Relaxed surfaces of MoMnO4 (C2/m)

Miller indices refer to the conventional cell with roughly a = 10.5 Å, b = 9.6 Å, c = 7.2 Å, beta = 106.3°. A slab's termination, or an adsorbate's site, needn't be the most stable one. Unless it was free, the lattice is the bulk crystal's, which may come from another functional.

A (110) slab with H added as an adsorbate (HMn16Mo16O64, net moment 1 μB), relaxed in r2SCAN+U with the first 28 atoms held:
97
Lattice="8.9698 0 0 0.1161 11.1041 0 0 0 26.8993" pbc="T T F"
O 4.45 3.566 6.298
O 8.992 9.118 6.296
O 1.382 0.678 6.446
O 1.511 3.459 6.387
O 5.926 6.231 6.443
O 6.053 9.012 6.389
O 7.426 0.558 6.483
O 3.001 6.109 6.482
O 4.582 0.492 6.622
O 7.264 3.633 6.612
O 0.158 6.045 6.623
O 2.836 9.184 6.604
Mn 3.115 1.988 6.692
Mn 7.658 7.54 6.691
Mn 8.753 2.161 6.78
Mn 4.326 7.714 6.778
Mo 5.779 4.49 6.998
Mo 1.619 5.162 7.041
Mo 1.353 10.04 6.996
Mo 6.16 10.715 7.042
O 5.515 4.555 8.73
O 1.093 10.099 8.729
O 3.296 1.946 8.754
O 8.696 2.524 8.82
O 1.783 4.98 8.773
O 7.832 7.496 8.753
O 4.259 8.078 8.818
O 6.322 10.534 8.774
Mo 3.516 1.711 10.47
Mo 8.309 2.417 10.523
Mo 8.062 7.263 10.467
Mo 3.877 7.965 10.518
O 8.166 0.638 10.822
O 4.974 0.837 10.841
O 6.772 3.183 10.82
Mn 5.35 4.733 10.824
O 3.727 6.193 10.837
O 0.55 6.381 10.804
O 2.353 8.744 10.843
Mn 0.924 10.289 10.826
Mn 2.004 4.89 10.863
Mn 6.554 10.453 10.851
O 2.157 0.773 11.078
O 6.704 6.327 11.086
O 8.172 8.926 11.245
O 3.621 3.365 11.263
O 0.61 3.364 11.383
O 5.158 8.903 11.376
O 5.218 4.965 13.028
O 0.779 10.559 13.067
O 2.17 4.994 13.216
O 6.724 10.56 13.158
O 8.041 2.062 13.324
O 3.675 7.555 13.424
O 0.842 7.565 13.513
Mn 8.334 9.03 13.542
O 2.07 2.139 13.61
Mn 3.791 3.465 13.573
O 8.02 5.177 13.578
O 6.636 7.71 13.604
Mn 5.026 9.158 13.586
O 3.603 10.692 13.567
Mn 0.464 3.615 13.654
O 5.252 1.968 13.812
Mo 1.965 0.364 13.918
Mo 6.481 5.928 13.89
Mo 6.742 1.086 13.999
Mo 2.256 6.666 13.978
O 1.633 0.226 15.627
O 3.753 3.496 15.641
O 6.089 5.79 15.587
O 8.631 8.957 15.618
O 7.119 0.77 15.677
O 0.203 3.854 15.735
O 2.355 6.511 15.713
O 5.092 9.395 15.696
Mo 4.102 3.22 17.336
Mo 8.599 8.868 17.354
Mo 4.943 9.274 17.419
O 5.66 2.432 17.535
Mo 8.968 4.01 17.476
Mn 5.91 6.174 17.631
Mn 1.818 0.384 17.669
Mn 7.236 1.019 17.719
Mn 2.616 6.488 17.774
O 6.936 8.28 17.793
O 7.567 5.011 17.897
O 0.863 7.774 17.926
O 3.358 10.104 17.884
O 2.868 2.131 18.011
O 4.381 7.539 17.955
O 8.938 10.541 17.962
O 8.757 2.344 18.118
O 1.426 4.815 18.124
O 4.243 4.856 18.083
O 5.85 10.783 18.432
H 4.997 0.227 18.743

A (110) slab with H added as an adsorbate (HMn16Mo16O64, net moment 1 μB), relaxed in r2SCAN+U with the first 28 atoms held:
97
Lattice="8.9698 0 0 0.1161 11.1041 0 0 0 26.8993" pbc="T T F"
O 4.45 3.566 6.298
O 8.992 9.118 6.296
O 1.382 0.678 6.446
O 1.511 3.459 6.387
O 5.926 6.231 6.443
O 6.053 9.012 6.389
O 7.426 0.558 6.483
O 3.001 6.109 6.482
O 4.582 0.492 6.622
O 7.264 3.633 6.612
O 0.158 6.045 6.623
O 2.836 9.184 6.604
Mn 3.115 1.988 6.692
Mn 7.658 7.54 6.691
Mn 8.753 2.161 6.78
Mn 4.326 7.714 6.778
Mo 5.779 4.49 6.998
Mo 1.619 5.162 7.041
Mo 1.353 10.04 6.996
Mo 6.16 10.715 7.042
O 5.515 4.555 8.73
O 1.093 10.099 8.729
O 3.296 1.946 8.754
O 8.696 2.524 8.82
O 1.783 4.98 8.773
O 7.832 7.496 8.753
O 4.259 8.078 8.818
O 6.322 10.534 8.774
Mo 3.516 1.713 10.472
Mo 8.3 2.412 10.515
Mo 8.059 7.268 10.47
Mo 3.884 7.971 10.52
O 8.161 0.634 10.808
O 4.971 0.832 10.839
O 6.766 3.185 10.808
Mn 5.353 4.739 10.835
Mn 2.018 4.902 10.84
O 3.738 6.196 10.835
O 0.547 6.383 10.803
O 2.355 8.743 10.84
Mn 0.917 10.28 10.831
Mn 6.559 10.447 10.85
O 2.155 0.773 11.079
O 6.697 6.337 11.094
O 8.168 8.927 11.249
O 0.614 3.374 11.349
O 3.631 3.373 11.254
O 5.158 8.917 11.379
O 5.226 4.99 13.081
O 0.745 10.574 13.064
O 2.182 5.012 13.173
O 6.713 10.573 13.187
O 8.019 2.074 13.268
O 3.67 7.586 13.366
O 2.066 2.177 13.545
Mn 0.463 3.625 13.522
O 8.053 5.202 13.533
O 0.844 7.57 13.503
Mn 3.783 3.496 13.587
O 6.633 7.721 13.645
Mn 8.338 9.036 13.632
Mn 5.01 9.187 13.59
O 3.555 10.713 13.617
O 5.226 1.997 13.739
Mo 1.918 0.413 13.9
Mo 6.52 5.936 13.916
Mo 2.272 6.681 13.938
Mo 6.713 1.123 13.974
O 1.519 0.372 15.6
O 0.22 3.74 15.616
O 6.221 5.76 15.629
O 7.056 0.884 15.673
O 3.694 3.446 15.682
O 2.425 6.489 15.671
O 8.723 8.85 15.683
O 4.998 9.418 15.674
Mo 3.87 3.403 17.408
Mo 0.202 3.794 17.354
Mo 8.783 8.672 17.429
Mo 4.636 9.466 17.391
Mn 1.388 0.506 17.651
Mn 6.866 1.076 17.709
Mn 6.144 6.113 17.684
Mn 2.831 6.44 17.712
O 3.06 10.186 17.678
O 5.47 2.534 17.755
O 8.835 2.103 17.911
O 1.852 4.357 17.862
O 7.926 4.883 17.913
O 1.205 7.708 17.948
O 7.316 7.824 17.923
O 4.517 7.757 17.964
O 4.402 5.088 18.083
O 8.87 10.35 18.09
O 5.825 10.519 18.185
O 2.963 1.829 18.295
H 3.689 1.238 18.553

A (110) slab with H added as an adsorbate (HMn16Mo16O64, net moment 1 μB), relaxed in r2SCAN+U with the first 28 atoms held:
97
Lattice="8.9698 0 0 0.1161 11.1041 0 0 0 26.8993" pbc="T T F"
O 4.45 3.566 6.298
O 8.992 9.118 6.296
O 1.382 0.678 6.446
O 1.511 3.459 6.387
O 5.926 6.231 6.443
O 6.053 9.012 6.389
O 7.426 0.558 6.483
O 3.001 6.109 6.482
O 4.582 0.492 6.622
O 7.264 3.633 6.612
O 0.158 6.045 6.623
O 2.836 9.184 6.604
Mn 3.115 1.988 6.692
Mn 7.658 7.54 6.691
Mn 8.753 2.161 6.78
Mn 4.326 7.714 6.778
Mo 5.779 4.49 6.998
Mo 1.619 5.162 7.041
Mo 1.353 10.04 6.996
Mo 6.16 10.715 7.042
O 5.515 4.555 8.73
O 1.093 10.099 8.729
O 3.296 1.946 8.754
O 8.696 2.524 8.82
O 1.783 4.98 8.773
O 7.832 7.496 8.753
O 4.259 8.078 8.818
O 6.322 10.534 8.774
Mo 3.519 1.714 10.468
Mo 8.306 2.415 10.52
Mo 8.061 7.264 10.47
Mo 3.875 7.969 10.519
O 8.154 0.641 10.833
O 4.973 0.826 10.807
O 6.777 3.191 10.832
Mn 5.351 4.739 10.828
O 3.737 6.193 10.824
O 0.552 6.393 10.835
O 2.341 8.739 10.826
Mn 0.924 10.292 10.823
Mn 2.008 4.898 10.853
Mn 6.548 10.444 10.856
O 2.155 0.785 11.083
O 6.707 6.324 11.083
O 3.63 3.379 11.243
O 8.165 8.922 11.257
O 0.607 3.358 11.385
O 5.148 8.916 11.377
O 0.788 10.535 13.033
O 5.202 5.02 13.069
O 2.173 5.008 13.161
O 6.708 10.55 13.2
O 3.616 7.609 13.34
O 8.087 2.009 13.397
O 5.255 2.005 13.49
Mn 3.79 3.485 13.54
O 2.09 2.167 13.615
Mn 0.466 3.612 13.614
O 8.014 5.16 13.605
O 6.613 7.717 13.592
Mn 8.335 9.031 13.561
Mn 4.998 9.176 13.619
O 3.588 10.738 13.578
O 0.818 7.527 13.778
Mo 1.935 0.386 13.9
Mo 6.491 5.946 13.923
Mo 6.674 1.118 13.96
Mo 2.3 6.64 13.997
O 1.55 0.244 15.599
O 4.192 3.42 15.597
O 6.138 5.861 15.634
O 8.339 9.059 15.635
O 6.776 0.952 15.695
O 0.46 3.774 15.698
O 2.632 6.33 15.685
O 4.732 9.408 15.711
Mo 4.14 3.287 17.332
Mo 8.673 8.8 17.334
Mo 0.28 3.876 17.447
Mo 4.527 9.501 17.449
Mn 1.397 0.701 17.635
O 1.252 8.004 17.563
Mn 7.1 0.883 17.747
O 2.583 2.522 17.726
Mn 6.039 6.245 17.652
Mn 2.662 6.478 17.759
O 5.512 2.352 17.947
O 7.417 4.526 17.914
O 3.102 10.441 17.89
O 8.794 2.094 18.003
O 4.287 4.971 17.981
O 7.407 7.741 17.988
O 4.396 7.762 18.014
O 5.924 10.358 18.095
O 8.8 10.457 18.057
H 6.896 3.759 18.21
O 1.295 5.021 18.357
